Relaxed structures: Pb(111) on TiO2(001) (anatase structure)

The metal film is strained to fit the substrate, and the learned potential PET-MAD placed it. DFT then relaxed the substrate's upper half and the film's two nearest planes, with the rest of the film rigid.

The interface (64 O, 44 Pb and 32 Ti atoms), relaxed in r2SCAN+rVV10:
140
Lattice="3.7757 7.5513 0 -11.327 7.5513 0 0 0 30.8999" pbc="T T F"
O 0.001 1.686 5.5
O -7.551 5.462 5.5
O -3.775 5.462 5.5
O 0.001 5.462 5.5
O -7.551 9.238 5.5
O -3.775 9.238 5.5
O 0.001 9.238 5.5
O -7.551 13.013 5.5
Ti 0.001 0.037 6.056
Ti -3.775 3.813 6.056
Ti 0.001 3.813 6.056
Ti -7.551 7.588 6.056
Ti -3.775 7.588 6.056
Ti 0.001 7.588 6.056
Ti -7.551 11.364 6.056
Ti -3.775 11.364 6.056
O -1.887 3.582 6.418
O -9.439 7.357 6.418
O -5.663 7.357 6.418
O -1.887 7.357 6.418
O 1.888 7.357 6.418
O -9.439 11.133 6.418
O -5.663 11.133 6.418
O -1.887 11.133 6.418
O 0 0.092 7.98
O -3.775 3.867 7.98
O 0 3.867 7.98
O -7.551 7.643 7.98
O -3.775 7.643 7.98
O 0 7.643 7.98
O -7.551 11.419 7.98
O -3.775 11.419 7.98
Ti -1.887 3.743 8.373
Ti -9.438 7.518 8.373
Ti -5.662 7.518 8.373
Ti -1.887 7.518 8.373
Ti 1.889 7.518 8.373
Ti -9.438 11.294 8.373
Ti -5.662 11.294 8.373
Ti -1.887 11.294 8.373
O -1.888 1.888 8.784
O -5.664 5.663 8.784
O -1.888 5.663 8.784
O 1.888 5.664 8.784
O -9.439 9.439 8.784
O -5.664 9.439 8.784
O -1.888 9.439 8.784
O -5.664 13.215 8.784
O -1.869 3.768 10.367
O 1.855 3.788 10.364
O -5.746 7.543 10.373
O -1.903 7.541 10.36
O -9.345 7.565 10.373
O 1.869 7.561 10.355
O -5.624 11.315 10.361
O -1.93 11.298 10.359
Ti 1.875 5.672 10.749
Ti -9.416 9.437 10.743
Ti -5.697 9.43 10.744
Ti -1.886 1.89 10.76
Ti -5.712 5.656 10.764
Ti -1.896 5.666 10.759
Ti -1.906 9.436 10.759
Ti -5.606 13.214 10.756
O -7.548 13.353 11.127
O 0.035 1.913 11.185
O -7.549 5.612 11.171
O -3.785 5.666 11.168
O -0.006 5.729 11.176
O -3.822 9.362 11.198
O -0.01 9.471 11.163
O -7.558 9.673 11.155
O -1.882 1.793 12.732
O -5.666 5.38 12.711
O 1.893 5.646 12.736
O -1.909 9.299 12.738
O -5.675 13.062 12.697
O -1.889 5.562 12.752
O -5.766 9.269 12.78
O -9.361 9.367 12.797
Ti -7.528 13.418 13.011
Ti 0.019 1.946 13.082
Ti -3.803 5.535 13.068
Ti 0.001 5.775 13.091
Ti -3.815 9.155 13.084
Ti -0.007 9.444 13.072
Ti -7.557 9.873 13.074
Ti -7.566 5.129 13.168
O -3.749 3.654 13.595
O -3.828 7.366 13.631
O -0.016 7.492 13.596
O -11.285 7.568 13.645
O -7.568 11.516 13.629
O -0.02 3.665 13.66
O -3.831 10.913 13.808
O -7.551 6.3 14.413
Pb -1.182 3.75 15.966
Pb -6.082 8.974 16.177
Pb -2.243 7.145 16.267
Pb -0.26 0.424 16.352
Pb -4.552 4.918 16.397
Pb -9.18 10.091 16.376
Pb -3.205 10.377 16.432
Pb 1.22 5.789 16.453
Pb 0.196 9.209 16.516
Pb -6.731 12.273 16.491
Pb -7.671 6.273 16.679
Pb -4.474 7.435 18.74
Pb -3.193 3.766 19.13
Pb -0.732 5.763 19.126
Pb -7.738 8.789 19.143
Pb -5.238 10.773 19.146
Pb 0.299 2.387 19.164
Pb -8.698 12.119 19.226
Pb 1.599 7.974 19.269
Pb -1.783 9.066 19.265
Pb -6.245 14.112 19.313
Pb -6.323 4.941 19.39
Pb -1.872 2.444 22.162
Pb -5.304 3.817 22.162
Pb 0.531 4.504 22.162
Pb -2.902 5.876 22.162
Pb 2.934 6.563 22.162
Pb -6.334 7.249 22.162
Pb -0.499 7.936 22.162
Pb -9.766 8.622 22.162
Pb -3.931 9.309 22.162
Pb -7.364 10.682 22.162
Pb -4.961 12.741 22.162
Pb -0.384 0.842 25.023
Pb -1.414 4.275 25.023
Pb -4.847 5.648 25.023
Pb 0.989 6.334 25.023
Pb -8.279 7.021 25.023
Pb -2.444 7.707 25.023
Pb -5.876 9.08 25.023
Pb -0.041 9.767 25.023
Pb -9.309 10.453 25.023
Pb -3.474 11.14 25.023
Pb -6.906 12.513 25.023

The substrate's slab alone (64 O and 32 Ti atoms), relaxed in r2SCAN+rVV10:
96
Lattice="3.7757 7.5513 0 -11.327 7.5513 0 0 0 30.8999" pbc="T T F"
O 0.001 1.686 5.5
O -7.551 5.462 5.5
O -3.775 5.462 5.5
O 0.001 5.462 5.5
O -7.551 9.238 5.5
O -3.775 9.238 5.5
O 0.001 9.238 5.5
O -7.551 13.013 5.5
Ti 0.001 0.037 6.056
Ti -3.775 3.813 6.056
Ti 0.001 3.813 6.056
Ti -7.551 7.588 6.056
Ti -3.775 7.588 6.056
Ti 0.001 7.588 6.056
Ti -7.551 11.364 6.056
Ti -3.775 11.364 6.056
O -1.887 3.582 6.418
O -9.439 7.357 6.418
O -5.663 7.357 6.418
O -1.887 7.357 6.418
O 1.888 7.357 6.418
O -9.439 11.133 6.418
O -5.663 11.133 6.418
O -1.887 11.133 6.418
O 0 0.092 7.98
O -3.775 3.867 7.98
O 0 3.867 7.98
O -7.551 7.643 7.98
O -3.775 7.643 7.98
O 0 7.643 7.98
O -7.551 11.419 7.98
O -3.775 11.419 7.98
Ti -1.887 3.743 8.373
Ti -9.438 7.518 8.373
Ti -5.662 7.518 8.373
Ti -1.887 7.518 8.373
Ti 1.889 7.518 8.373
Ti -9.438 11.294 8.373
Ti -5.662 11.294 8.373
Ti -1.887 11.294 8.373
O -1.888 1.888 8.784
O -5.664 5.663 8.784
O -1.888 5.663 8.784
O 1.888 5.664 8.784
O -9.439 9.439 8.784
O -5.664 9.439 8.784
O -1.888 9.439 8.784
O -5.664 13.215 8.784
O -1.872 3.768 10.361
O 1.828 3.797 10.355
O -5.749 7.547 10.366
O -1.908 7.541 10.353
O -9.319 7.575 10.371
O 1.877 7.566 10.353
O -5.564 11.321 10.356
O -1.944 11.292 10.355
Ti -9.423 9.414 10.743
Ti -5.673 9.398 10.747
Ti -1.887 1.868 10.774
Ti -5.735 5.618 10.798
Ti -1.904 5.64 10.78
Ti 1.902 5.652 10.768
Ti -1.914 9.407 10.778
Ti -5.568 13.185 10.791
O -7.549 9.808 11.095
O -7.529 13.37 11.126
O 0.044 1.937 11.175
O -7.534 5.67 11.192
O -3.788 5.7 11.182
O -0.006 5.764 11.17
O -3.828 9.377 11.206
O -0.01 9.492 11.165
O -1.871 1.763 12.718
O -5.655 5.274 12.708
O -1.889 5.47 12.736
O 1.909 5.618 12.716
O -1.909 9.187 12.714
O -5.661 13.043 12.706
O -5.814 9.173 12.752
O -9.323 9.32 12.766
Ti -7.549 9.909 12.972
Ti -7.504 13.437 13.028
Ti 0.029 1.963 13.083
Ti -3.813 5.512 13.081
Ti 0.008 5.719 13.073
Ti -3.823 9.105 13.114
Ti -0.008 9.401 13.078
Ti -7.56 5.05 13.314
O -3.776 3.541 13.647
O 0.055 3.651 13.611
O -0.004 7.407 13.632
O -11.266 7.562 13.624
O -7.55 11.497 13.635
O -3.845 7.246 13.673
O -3.855 10.718 13.85
O -7.508 6.057 14.582

The strained film alone (44 Pb atoms), relaxed in r2SCAN+rVV10:
44
Lattice="3.7757 7.5513 0 -11.327 7.5513 0 0 0 30.8999" pbc="T T F"
Pb -5.989 8.954 16.317
Pb -1.199 3.814 16.379
Pb -4.587 5.046 16.442
Pb -6.717 12.291 16.423
Pb -0.238 0.48 16.489
Pb 1.246 5.849 16.475
Pb -2.218 7.194 16.498
Pb 0.182 9.28 16.472
Pb -9.128 10.127 16.468
Pb -3.196 10.487 16.51
Pb -7.752 6.329 16.658
Pb -4.501 7.461 18.962
Pb -5.302 10.804 19.146
Pb 0.251 2.426 19.205
Pb -3.205 3.755 19.172
Pb -0.77 5.785 19.177
Pb 1.601 7.915 19.24
Pb -7.719 8.718 19.203
Pb -1.785 9.103 19.243
Pb -8.684 12.083 19.227
Pb -6.258 14.118 19.217
Pb -6.393 4.942 19.299
Pb -1.872 2.444 22.162
Pb -5.304 3.817 22.162
Pb 0.531 4.504 22.162
Pb -2.902 5.876 22.162
Pb 2.934 6.563 22.162
Pb -6.334 7.249 22.162
Pb -0.499 7.936 22.162
Pb -9.766 8.622 22.162
Pb -3.931 9.309 22.162
Pb -7.364 10.682 22.162
Pb -4.961 12.741 22.162
Pb -0.384 0.842 25.023
Pb -1.414 4.275 25.023
Pb -4.847 5.648 25.023
Pb 0.989 6.334 25.023
Pb -8.279 7.021 25.023
Pb -2.444 7.707 25.023
Pb -5.876 9.08 25.023
Pb -0.041 9.767 25.023
Pb -9.309 10.453 25.023
Pb -3.474 11.14 25.023
Pb -6.906 12.513 25.023

The substrate's slab alone (64 O and 32 Ti atoms), relaxed in r2SCAN+rVV10:
96
Lattice="3.7757 7.5513 0 -11.327 7.5513 0 0 0 30.8999" pbc="T T F"
O 0.001 1.686 5.5
O -7.551 5.462 5.5
O -3.775 5.462 5.5
O 0.001 5.462 5.5
O -7.551 9.238 5.5
O -3.775 9.238 5.5
O 0.001 9.238 5.5
O -7.551 13.013 5.5
Ti 0.001 0.037 6.056
Ti -3.775 3.813 6.056
Ti 0.001 3.813 6.056
Ti -7.551 7.588 6.056
Ti -3.775 7.588 6.056
Ti 0.001 7.588 6.056
Ti -7.551 11.364 6.056
Ti -3.775 11.364 6.056
O -1.887 3.582 6.418
O -9.439 7.357 6.418
O -5.663 7.357 6.418
O -1.887 7.357 6.418
O 1.888 7.357 6.418
O -9.439 11.133 6.418
O -5.663 11.133 6.418
O -1.887 11.133 6.418
O 0 0.092 7.98
O -3.775 3.867 7.98
O 0 3.867 7.98
O -7.551 7.643 7.98
O -3.775 7.643 7.98
O 0 7.643 7.98
O -7.551 11.419 7.98
O -3.775 11.419 7.98
Ti -1.887 3.743 8.373
Ti -9.438 7.518 8.373
Ti -5.662 7.518 8.373
Ti -1.887 7.518 8.373
Ti 1.889 7.518 8.373
Ti -9.438 11.294 8.373
Ti -5.662 11.294 8.373
Ti -1.887 11.294 8.373
O -1.888 1.888 8.784
O -5.664 5.663 8.784
O -1.888 5.663 8.784
O 1.888 5.664 8.784
O -9.439 9.439 8.784
O -5.664 9.439 8.784
O -1.888 9.439 8.784
O -5.664 13.215 8.784
O -5.663 3.776 10.367
O -1.888 3.776 10.367
O 1.888 3.776 10.367
O -9.439 7.551 10.367
O -5.663 7.551 10.367
O -1.888 7.551 10.367
O 1.888 7.551 10.367
O -5.663 11.327 10.367
Ti -1.888 1.854 10.777
Ti -5.663 5.63 10.777
Ti -1.888 5.63 10.777
Ti 1.888 5.63 10.777
Ti -9.439 9.406 10.777
Ti -5.663 9.406 10.777
Ti -1.888 9.406 10.777
Ti -5.663 13.181 10.777
O 0 1.979 11.169
O -7.551 5.755 11.169
O -3.776 5.755 11.169
O 0 5.755 11.169
O -7.551 9.531 11.169
O -3.776 9.531 11.169
O 0 9.531 11.169
O -7.551 13.306 11.169
O -1.888 1.693 12.731
O -5.663 5.468 12.731
O -1.888 5.468 12.731
O 1.888 5.468 12.731
O -9.439 9.244 12.731
O -5.663 9.244 12.731
O -1.888 9.244 12.731
O -5.663 13.02 12.731
Ti 0 1.923 13.093
Ti -7.551 5.699 13.093
Ti -3.775 5.699 13.093
Ti 0 5.699 13.093
Ti -7.551 9.474 13.093
Ti -3.775 9.474 13.093
Ti 0 9.474 13.093
Ti -7.551 13.25 13.093
O -3.775 3.572 13.649
O 0.001 3.572 13.649
O -7.551 7.348 13.649
O -3.775 7.348 13.649
O 0.001 7.348 13.649
O -7.551 11.124 13.649
O -3.775 11.124 13.649
O -7.551 14.899 13.649

The strained film alone (44 Pb atoms), relaxed in r2SCAN+rVV10:
44
Lattice="3.7757 7.5513 0 -11.327 7.5513 0 0 0 30.8999" pbc="T T F"
Pb -0.14 0.566 15.998
Pb -1.17 3.999 15.998
Pb -4.603 5.372 15.998
Pb 1.233 6.058 15.998
Pb -8.035 6.745 15.998
Pb -2.2 7.431 15.998
Pb -5.632 8.804 15.998
Pb 0.203 9.491 15.998
Pb -9.065 10.177 15.998
Pb -3.23 10.864 15.998
Pb -6.662 12.237 15.998
Pb 0.221 2.586 18.722
Pb -3.212 3.959 18.722
Pb -6.644 5.332 18.722
Pb -0.809 6.018 18.722
Pb -4.241 7.391 18.722
Pb 1.594 8.078 18.722
Pb -7.674 8.764 18.722
Pb -1.839 9.451 18.722
Pb -5.271 10.824 18.722
Pb -8.703 12.197 18.722
Pb -6.301 14.256 18.722
Pb -1.949 2.609 21.651
Pb -5.381 3.982 21.651
Pb 0.454 4.669 21.651
Pb -2.978 6.042 21.651
Pb 2.857 6.728 21.651
Pb -6.411 7.415 21.651
Pb -0.576 8.101 21.651
Pb -9.843 8.788 21.651
Pb -4.008 9.474 21.651
Pb -7.44 10.847 21.651
Pb -5.038 12.906 21.651
Pb -0.461 1.007 24.511
Pb -1.491 4.44 24.511
Pb -4.923 5.813 24.511
Pb 0.912 6.499 24.511
Pb -8.356 7.186 24.511
Pb -2.521 7.872 24.511
Pb -5.953 9.245 24.511
Pb -0.118 9.932 24.511
Pb -9.385 10.618 24.511
Pb -3.55 11.305 24.511
Pb -6.983 12.678 24.511
